Relaxed structures: I41/a BaWO4(101) on P63mc CdSe(10-10)

3 cells of BaWO4(101) on 4 of CdSe(10-10), with [13-1] along [2-42-3]; the film is strained by +2.9% and +2.5% in the plane and −2.5% along its normal. The learned potential PET-MAD placed the film on the substrate, for up to three pairs of terminations. DFT then relaxed up to 6 Å on each side of the interface, with the rest of the substrate held and the rest of the film rigid, and the same atoms of each slab alone.

The interface (24 Ba, 48 Cd, 96 O, 48 Se and 24 W atoms), relaxed in r2SCAN+rVV10:
240
Lattice="8.6569 7.0487 0 -8.6569 7.0487 0 0 0 56" pbc="T T F"
Se -2.165 4.154 7.509
Se 2.163 4.154 7.509
Se -2.165 11.203 7.509
Se 2.163 11.203 7.509
Cd -6.49 6.536 8.347
Cd -2.161 6.535 8.347
Cd 2.167 6.535 8.347
Cd 6.496 6.535 8.347
Cd -4.328 3.524 8.858
Cd 0 3.524 8.858
Cd 4.329 3.524 8.858
Cd 0 10.572 8.858
Se 0.001 0.805 8.977
Se -4.327 7.853 8.977
Se 0.001 7.853 8.977
Se 4.329 7.853 8.977
Se -4.329 4.354 11.412
Se -0.001 4.354 11.412
Se 4.328 4.354 11.412
Se -0.001 11.402 11.412
Cd -4.328 7.003 11.497
Cd 0.001 7.003 11.497
Cd 4.329 7.003 11.497
Cd 0.001 14.052 11.497
Cd -2.164 3.523 12.689
Cd 2.164 3.523 12.689
Se -6.493 7.919 12.689
Se -2.164 7.919 12.689
Se 2.164 7.919 12.689
Se 6.493 7.919 12.689
Cd -2.164 10.571 12.689
Cd 2.164 10.571 12.689
Se -2.164 4.394 15.188
Se 2.164 4.394 15.188
Cd -6.493 7.047 15.188
Cd -2.164 7.047 15.188
Cd 2.164 7.047 15.188
Cd 6.493 7.047 15.188
Se -2.164 11.443 15.188
Se 2.164 11.443 15.188
Se 0 0.87 16.438
Cd 0 3.523 16.438
Se -4.329 7.919 16.438
Se 0 7.919 16.438
Se 4.329 7.919 16.438
Cd -4.329 10.571 16.438
Cd 0 10.571 16.438
Cd 4.329 10.571 16.438
Se -4.329 4.394 18.937
Se 0 4.394 18.937
Se 4.328 4.394 18.937
Cd -4.329 7.047 18.937
Cd 0 7.047 18.937
Cd 4.329 7.047 18.937
Se 0 11.443 18.937
Cd 0 14.096 18.937
Cd -2.164 3.523 20.186
Cd 2.164 3.523 20.186
Se -6.493 7.919 20.186
Se -2.164 7.919 20.186
Se 2.164 7.919 20.186
Se 6.493 7.919 20.186
Cd -2.164 10.571 20.186
Cd 2.164 10.571 20.186
Se -2.164 4.394 22.686
Se 2.164 4.394 22.686
Cd -6.493 7.047 22.686
Cd -2.164 7.047 22.686
Cd 2.164 7.047 22.686
Cd 6.493 7.047 22.686
Se -2.164 11.443 22.686
Se 2.164 11.443 22.686
Se -0.012 0.899 23.845
Se 4.324 7.998 23.83
Cd -0.01 3.553 23.934
Se -4.323 7.926 23.88
Se 0.01 7.98 23.857
Cd -4.327 3.607 24.011
Cd -4.311 10.579 23.955
Cd -0.006 10.633 24.024
Cd 4.298 7.149 26.28
Cd -0.077 13.956 26.254
Se -0.016 4.504 26.409
Cd -4.286 6.993 26.355
Cd 0.055 7.24 26.357
Se 4.407 4.442 26.468
Se -4.234 4.314 26.582
Se -0.002 11.311 26.627
Cd 2.173 3.298 27.093
Se -6.553 7.821 27.365
Cd -2.003 3.195 27.563
Se 6.506 7.662 27.643
Se -2.173 7.842 27.613
Cd 2.249 10.264 27.619
Se 2.217 7.662 27.795
Cd -2.218 10.425 27.876
O -0.997 3.601 29.621
O 2.239 10.771 29.85
O -3.263 10.758 29.888
Ba -0.97 6.291 30.137
Ba 4.612 6.37 30.089
Ba -6.866 6.391 30.202
O -5.225 8.604 30.242
O 0.272 8.661 30.385
O 5.868 8.632 30.732
O 2.403 5.04 30.81
O -3.288 5.158 30.811
O -0.454 12.088 30.761
W -1.257 2.414 30.964
W -3.867 9.427 30.984
W 1.714 9.457 30.995
O 0.106 1.268 31.109
O -2.577 8.243 31.306
O 3.005 8.259 31.264
O 6.192 6.403 32.248
O 0.487 6.493 32.297
O -5.274 6.565 32.271
W -3.847 5.496 32.448
W -0.996 12.453 32.402
O -1.451 3.223 32.53
W 1.926 5.449 32.465
O -4.451 10.054 32.549
O 1.276 10.115 32.59
O -4.436 3.989 33.203
O -1.536 10.978 33.246
O 0.395 13.219 33.249
O 1.39 3.982 33.313
O 3.338 6.163 33.307
O -2.472 6.161 33.383
Ba 4.851 8.454 33.508
Ba -0.908 8.436 33.575
Ba -6.687 8.467 33.567
Ba -0.864 4.351 34.843
Ba 4.908 4.351 34.843
Ba 2.022 11.399 34.843
O -5.027 6.632 35.019
O 0.744 6.632 35.019
O 6.515 6.632 35.019
O -0.176 1.702 35.298
O -3.061 8.751 35.298
O 2.71 8.751 35.298
O -3.044 2.808 35.768
O 2.727 2.808 35.768
O -0.159 9.857 35.768
W -3.736 7.281 36.065
W 2.035 7.281 36.065
W 7.807 7.281 36.065
O -2.454 6.067 36.331
O 3.318 6.067 36.331
O 0.432 13.115 36.331
O -5.037 4.409 37.094
O 0.735 4.409 37.094
O -2.151 11.457 37.094
W -3.755 3.194 37.359
W 2.016 3.194 37.359
W -0.869 10.242 37.359
O -4.448 7.67 37.655
O 1.323 7.67 37.655
O 7.094 7.67 37.655
O 1.339 1.721 38.119
O -1.547 8.77 38.119
O 4.224 8.77 38.119
O -2.459 3.838 38.403
O 3.313 3.838 38.403
O 0.427 10.887 38.403
Ba -6.629 6.123 38.583
Ba -0.858 6.123 38.583
Ba 4.914 6.123 38.583
Ba -0.864 2.007 39.836
Ba -3.749 9.056 39.836
Ba 2.022 9.056 39.836
O -5.027 4.288 40.013
O 0.744 4.288 40.013
O -2.142 11.336 40.013
O -3.061 6.407 40.292
O 2.71 6.407 40.292
O -0.176 13.456 40.292
O -5.93 7.513 40.762
O -0.159 7.513 40.762
O 5.613 7.513 40.762
W -3.736 4.937 41.059
W 2.035 4.937 41.059
W -0.85 11.986 41.059
O -2.454 3.723 41.325
O 3.318 3.723 41.325
O 0.432 10.771 41.325
O 0.735 2.065 42.088
O -2.151 9.113 42.088
O 3.62 9.113 42.088
W -6.641 7.898 42.353
W -0.869 7.898 42.353
W 4.902 7.898 42.353
O -4.448 5.327 42.649
O 1.323 5.327 42.649
O -1.563 12.375 42.649
O -7.318 6.426 43.113
O -1.547 6.426 43.113
O 4.224 6.426 43.113
O -5.344 8.543 43.397
O 0.427 8.543 43.397
O 6.198 8.543 43.397
Ba -0.858 3.779 43.576
Ba -3.743 10.828 43.576
Ba 2.028 10.828 43.576
Ba -3.716 6.665 44.841
Ba 2.055 6.665 44.841
Ba 7.826 6.665 44.841
O 0.706 1.94 45.059
O -2.18 8.989 45.059
O 3.591 8.989 45.059
O -3.053 4.057 45.273
O 2.718 4.057 45.273
O -0.168 11.106 45.273
O -5.885 5.283 45.834
O -0.113 5.283 45.834
O 5.658 5.283 45.834
W 2.081 2.566 46.021
W -0.805 9.615 46.021
W 4.966 9.615 46.021
O -5.198 8.481 46.212
O 0.573 8.481 46.212
O 6.345 8.481 46.212
O -8.04 6.699 47.22
O -2.268 6.699 47.22
O 3.503 6.699 47.22
W -6.598 5.639 47.442
W -0.827 5.639 47.442
W 4.945 5.639 47.442
O 1.46 2.826 47.649
O -1.425 9.875 47.649
O 4.346 9.875 47.649
O -1.309 4.123 48.222
O 4.462 4.123 48.222
O 1.576 11.172 48.222
Ba -0.842 1.562 48.324
Ba -3.727 8.611 48.324
Ba 2.044 8.611 48.324
O -5.443 6.513 48.459
O 0.329 6.513 48.459
O 6.1 6.513 48.459

The strained slab of I41/a BaWO4(101) alone (24 Ba, 96 O and 24 W atoms), relaxed in r2SCAN+rVV10:
144
Lattice="8.6569 7.0487 0 -8.6569 7.0487 0 0 0 32" pbc="T T F"
O -4.952 8.654 6.76
O 0.819 8.654 6.759
O 6.59 8.654 6.76
Ba -6.659 6.55 6.902
Ba -0.887 6.55 6.901
Ba 4.884 6.55 6.901
O -0.422 3.987 6.978
O -3.308 11.036 6.978
O 2.463 11.036 6.978
O -3.192 5.287 7.557
O 2.579 5.287 7.556
O -0.307 12.336 7.556
W -0.905 2.478 7.774
W -3.791 9.526 7.774
W 1.98 9.526 7.774
O 0.538 1.422 8.004
O -2.348 8.47 8.003
O 3.424 8.47 8.003
O -5.173 6.702 8.999
O 0.598 6.702 8.999
O 6.369 6.702 8.999
W -3.802 5.559 9.187
W 1.969 5.559 9.187
W -0.916 12.608 9.187
O -1.618 2.853 9.376
O -4.504 9.901 9.376
O 1.268 9.901 9.376
O -4.443 4.065 9.926
O 1.328 4.065 9.926
O -1.558 11.114 9.926
O -2.42 6.186 10.142
O 3.351 6.186 10.142
O 0.466 13.235 10.141
Ba -6.662 8.51 10.373
Ba -0.89 8.51 10.373
Ba 4.881 8.51 10.373
Ba -0.861 4.353 11.633
Ba 4.91 4.353 11.633
Ba 2.024 11.402 11.633
O -5.025 6.634 11.81
O 0.746 6.634 11.81
O 6.517 6.634 11.81
O -0.173 1.705 12.089
O -3.059 8.753 12.089
O 2.712 8.753 12.089
O -3.042 2.81 12.558
O 2.729 2.81 12.558
O -0.156 9.859 12.558
W -3.733 7.284 12.855
W 2.038 7.284 12.855
W 7.809 7.284 12.855
O -2.451 6.069 13.121
O 3.32 6.069 13.121
O 0.434 13.117 13.121
O -5.034 4.411 13.884
O 0.737 4.411 13.884
O -2.149 11.459 13.884
W -3.753 3.196 14.15
W 2.019 3.196 14.15
W -0.867 10.244 14.15
O -4.446 7.673 14.446
O 1.325 7.673 14.446
O 7.097 7.673 14.446
O 1.341 1.723 14.909
O -1.545 8.772 14.909
O 4.227 8.772 14.909
O -2.456 3.84 15.193
O 3.315 3.84 15.193
O 0.429 10.889 15.193
Ba -6.627 6.125 15.373
Ba -0.855 6.125 15.373
Ba 4.916 6.125 15.373
Ba -0.861 2.009 16.627
Ba -3.747 9.058 16.627
Ba 2.024 9.058 16.627
O -5.025 4.29 16.804
O 0.746 4.29 16.804
O -2.139 11.338 16.804
O -3.059 6.409 17.083
O 2.712 6.409 17.083
O -0.173 13.458 17.083
O -5.928 7.515 17.552
O -0.156 7.515 17.552
O 5.615 7.515 17.552
W -3.733 4.939 17.849
W 2.038 4.939 17.849
W -0.848 11.988 17.849
O -2.451 3.725 18.115
O 3.32 3.725 18.115
O 0.434 10.773 18.115
O 0.737 2.067 18.878
O -2.149 9.115 18.878
O 3.623 9.115 18.878
W -6.638 7.901 19.144
W -0.867 7.901 19.144
W 4.904 7.901 19.144
O -4.446 5.329 19.439
O 1.325 5.329 19.439
O -1.56 12.377 19.439
O -7.316 6.428 19.903
O -1.545 6.428 19.903
O 4.227 6.428 19.903
O -5.342 8.545 20.187
O 0.429 8.545 20.187
O 6.2 8.545 20.187
Ba -0.855 3.781 20.367
Ba -3.741 10.83 20.367
Ba 2.03 10.83 20.367
Ba -3.714 6.667 21.632
Ba 2.057 6.667 21.632
Ba 7.828 6.667 21.632
O 0.708 1.942 21.849
O -2.178 8.991 21.849
O 3.594 8.991 21.849
O -3.051 4.059 22.064
O 2.72 4.059 22.064
O -0.165 11.108 22.064
O -5.883 5.285 22.624
O -0.111 5.285 22.624
O 5.66 5.285 22.624
W 2.083 2.568 22.811
W -0.802 9.617 22.811
W 4.969 9.617 22.811
O -5.196 8.483 23.003
O 0.576 8.483 23.003
O 6.347 8.483 23.003
O -8.037 6.701 24.011
O -2.266 6.701 24.011
O 3.505 6.701 24.011
W -6.596 5.641 24.233
W -0.824 5.641 24.233
W 4.947 5.641 24.233
O 1.463 2.828 24.439
O -1.423 9.877 24.439
O 4.348 9.877 24.439
O -1.307 4.125 25.013
O 4.464 4.125 25.013
O 1.579 11.174 25.013
Ba -0.839 1.564 25.115
Ba -3.725 8.613 25.115
Ba 2.046 8.613 25.115
O -5.441 6.515 25.25
O 0.331 6.515 25.25
O 6.102 6.515 25.25
